Relaxed structures: P63/mmc Ru(10-10) on Pm-3m ScAl3(100)

3 cells of Ru(10-10) on 2 of ScAl3(100), with [0001] along [010]; the film is strained by +0.8% and −4.4% in the plane and +1.4% along its normal. The learned potential PET-MAD placed the film on the substrate, for up to three pairs of terminations. DFT then relaxed up to 6 Å on each side of the interface, with the rest of the substrate held and the rest of the film rigid, and the same atoms of each slab alone.

The interface (Al18Ru30Sc6), relaxed in r2SCAN+rVV10:
54
Lattice="4.0794 0 0 0 8.1589 0 0 0 35.84" pbc="T T F"
Sc 0 0.003 6.812
Al 2.039 2.045 6.79
Sc 0 4.083 6.812
Al 2.039 6.124 6.79
Al 2.042 0.006 8.82
Al 0 2.043 8.819
Al 2.042 4.086 8.82
Al 0 6.122 8.819
Sc 0 0.001 10.894
Al 2.041 2.042 10.887
Sc 0 4.08 10.894
Al 2.041 6.121 10.887
Al 0 2.031 12.919
Al 2.04 4.081 12.909
Al 0 6.13 12.919
Al 2.04 0.002 12.961
Sc 0 4.081 14.907
Al 2.039 2.05 14.982
Al 2.039 6.112 14.981
Sc 0 0.001 15.063
Al 4.079 2.205 16.868
Al 0 5.957 16.868
Al 2.039 4.081 17.183
Al 2.039 0 17.395
Ru 4.079 4.082 18.643
Ru 4.079 1.287 19.018
Ru 4.079 6.879 19.017
Ru 2.039 2.746 19.706
Ru 2.039 5.419 19.705
Ru 2.039 0.003 19.897
Ru 4.079 2.741 21.252
Ru 0 5.425 21.251
Ru 4.079 0.003 21.41
Ru 2.039 4.083 22.016
Ru 2.039 1.404 22.101
Ru 2.039 6.761 22.101
Ru 0 4.083 23.633
Ru 0 1.378 23.672
Ru 0 6.787 23.672
Ru 2.039 0.004 24.471
Ru 2.039 2.723 24.471
Ru 2.039 5.443 24.471
Ru 4.078 0.001 26.052
Ru 4.078 2.721 26.052
Ru 4.078 5.441 26.052
Ru 2.039 1.362 26.838
Ru 2.039 4.081 26.838
Ru 2.039 6.801 26.838
Ru 4.079 1.36 28.38
Ru 4.079 4.08 28.38
Ru 4.079 6.799 28.38
Ru 2.036 0.001 29.093
Ru 2.036 2.72 29.093
Ru 2.036 5.44 29.093

The strained slab of P63/mmc Ru(10-10) alone (Ru30), relaxed in r2SCAN+rVV10:
30
Lattice="4.0794 0 0 0 8.1589 0 0 0 23.04" pbc="T T F"
Ru 0.001 1.366 6.427
Ru 0.001 4.085 6.427
Ru 0.001 6.805 6.427
Ru 2.041 0.006 7.2
Ru 2.041 2.725 7.2
Ru 2.041 5.445 7.2
Ru 0.001 0.006 8.728
Ru 0.001 2.725 8.728
Ru 0.001 5.445 8.728
Ru 2.041 1.366 9.539
Ru 2.041 4.085 9.539
Ru 2.041 6.805 9.539
Ru 0.001 1.365 11.101
Ru 0.001 4.085 11.101
Ru 0.001 6.805 11.101
Ru 2.041 0.006 11.912
Ru 2.041 2.726 11.912
Ru 2.041 5.445 11.912
Ru 0 0.004 13.493
Ru 0 2.723 13.493
Ru 0 5.443 13.493
Ru 2.041 1.364 14.279
Ru 2.041 4.084 14.279
Ru 2.041 6.803 14.279
Ru 0.001 1.362 15.821
Ru 0.001 4.082 15.821
Ru 0.001 6.802 15.821
Ru 2.037 0.003 16.534
Ru 2.037 2.723 16.534
Ru 2.037 5.442 16.534

The interface (Al18Ru30Sc6), relaxed in r2SCAN+rVV10:
54
Lattice="4.0794 0 0 0 8.1589 0 0 0 35.84" pbc="T T F"
Al 2.038 0.002 6.684
Al 0.001 2.037 6.684
Al 2.038 4.082 6.684
Al 0.001 6.117 6.684
Al 2.039 2.041 8.726
Al 2.039 6.12 8.726
Sc 4.077 4.078 8.784
Sc 4.077 8.158 8.784
Al 2.04 0.001 10.814
Al 4.077 2.039 10.814
Al 2.04 4.08 10.814
Al 4.077 6.118 10.814
Sc 4.079 0.01 12.863
Al 2.039 2.039 12.874
Sc 4.079 4.068 12.863
Al 2.039 6.119 12.865
Al 2.039 0.051 14.933
Al 2.039 4.027 14.934
Al 4.078 6.119 14.893
Al 4.078 2.039 15.014
Al 2.038 6.118 16.657
Al 2.039 2.038 16.98
Sc 4.078 4.176 17.228
Sc 4.078 8.061 17.228
Ru 2.037 6.116 19.048
Ru 2.038 0.662 19.096
Ru 2.038 3.413 19.096
Ru 4.077 2.037 19.823
Ru 4.077 4.777 19.924
Ru 4.077 7.457 19.924
Ru 2.038 2.037 21.389
Ru 2.038 4.757 21.458
Ru 2.038 7.476 21.458
Ru 4.077 0.684 22.196
Ru 4.077 3.39 22.196
Ru 4.077 6.117 22.24
Ru 2.038 0.677 23.789
Ru 2.038 3.397 23.789
Ru 2.038 6.116 23.812
Ru 4.077 2.037 24.598
Ru 4.077 4.757 24.598
Ru 4.077 7.477 24.598
Ru 2.037 2.035 26.179
Ru 2.037 4.755 26.179
Ru 2.037 7.474 26.179
Ru 4.077 0.676 26.965
Ru 4.077 3.395 26.965
Ru 4.077 6.115 26.965
Ru 2.037 0.674 28.507
Ru 2.037 3.394 28.507
Ru 2.037 6.113 28.507
Ru 4.074 2.034 29.22
Ru 4.074 4.754 29.22
Ru 4.074 7.474 29.22
